Relaxed structures: Fm-3m KBr(100) on P63/mmc BaAgSb(10-10)

2 cells of KBr(100) on 1 of BaAgSb(10-10), with [011] along [1-210]; the film is strained by +4.7% and −0.5% in the plane and −0.2% along its normal. The learned potential PET-MAD placed the film on the substrate, for up to three pairs of terminations. DFT then relaxed up to 6 Å on each side of the interface, with the rest of the substrate held and the rest of the film rigid, and the same atoms of each slab alone.

The interface (12 Ag, 12 Ba, 12 Br, 12 K and 12 Sb atoms), relaxed in r2SCAN+rVV10:
60
Lattice="4.8441 0 0 0 9.2083 0 0 0 57.6" pbc="T T F"
Ag 2.424 6.901 6.539
Sb 0.003 6.899 7.601
Ba 2.423 4.609 9.09
Ba 2.426 9.203 9.088
Sb 0.003 2.301 10.34
Ag 0.001 6.907 10.403
Ag 2.427 2.301 11.824
Sb 2.422 6.906 11.803
Ba 0 0 13.207
Ba 0 4.604 13.207
Sb 2.422 2.302 14.606
Ag 2.422 6.906 14.606
Ag 0 2.302 16.004
Sb 0 6.906 16.004
Ba 2.422 0 17.402
Ba 2.422 4.604 17.402
Sb 0 2.302 18.801
Ag 0 6.906 18.801
Ag 2.422 2.302 20.199
Sb 2.422 6.906 20.199
Ba 0 0 21.598
Ba 0 4.604 21.598
Sb 2.422 2.302 22.996
Ag 2.422 6.906 22.996
Ag 0 2.302 24.394
Sb 0 6.906 24.394
Ba 2.422 0 25.793
Ba 2.422 4.604 25.793
Sb 4.843 2.301 27.203
Ag 4.842 6.907 27.184
Ag 2.42 2.301 28.556
Sb 2.42 6.906 28.626
Ba 4.841 4.685 29.972
Ba 4.841 9.125 29.976
Sb 2.418 2.302 31.312
Ag 4.84 2.303 32.416
Br 4.834 6.911 33.118
K 2.408 0.087 34.222
K 2.406 4.537 34.208
Br 4.828 2.316 35.114
Br 2.381 4.677 37.9
Br 2.381 9.142 37.895
K 4.803 6.908 37.986
K 4.8 2.307 38.128
K 2.374 0 41.25
Br 4.796 2.302 41.25
K 2.374 4.604 41.25
Br 4.796 6.906 41.25
Br 2.374 0 44.514
K 4.796 2.302 44.514
Br 2.374 4.604 44.514
K 4.796 6.906 44.514
K 2.386 0.008 47.787
Br 4.79 2.3 47.774
K 2.386 4.612 47.787
Br 4.79 6.904 47.774
K 4.797 2.301 51.026
Br 2.374 4.601 51.046
K 4.797 6.905 51.026
Br 2.374 9.205 51.046

The strained slab of Fm-3m KBr(100) alone (12 Br and 12 K atoms), relaxed in r2SCAN+rVV10:
24
Lattice="4.8441 0 0 0 9.2083 0 0 0 30.24" pbc="T T F"
K 2.324 0.013 6.989
Br 4.753 2.313 6.957
K 2.331 4.614 6.992
Br 4.748 6.92 6.96
K 4.754 2.295 10.207
Br 2.331 4.604 10.228
K 4.758 6.902 10.213
Br 2.325 9.207 10.227
Br 4.753 2.281 13.487
K 2.331 4.583 13.487
Br 4.753 6.885 13.487
K 2.331 9.187 13.487
K 4.753 2.281 16.751
Br 2.331 4.583 16.751
K 4.753 6.885 16.751
Br 2.331 9.187 16.751
Br 4.747 2.279 20.012
K 2.343 4.591 20.024
Br 4.747 6.883 20.012
K 2.343 9.195 20.024
K 4.754 2.28 23.264
Br 2.331 4.58 23.283
K 4.754 6.884 23.264
Br 2.331 9.184 23.283
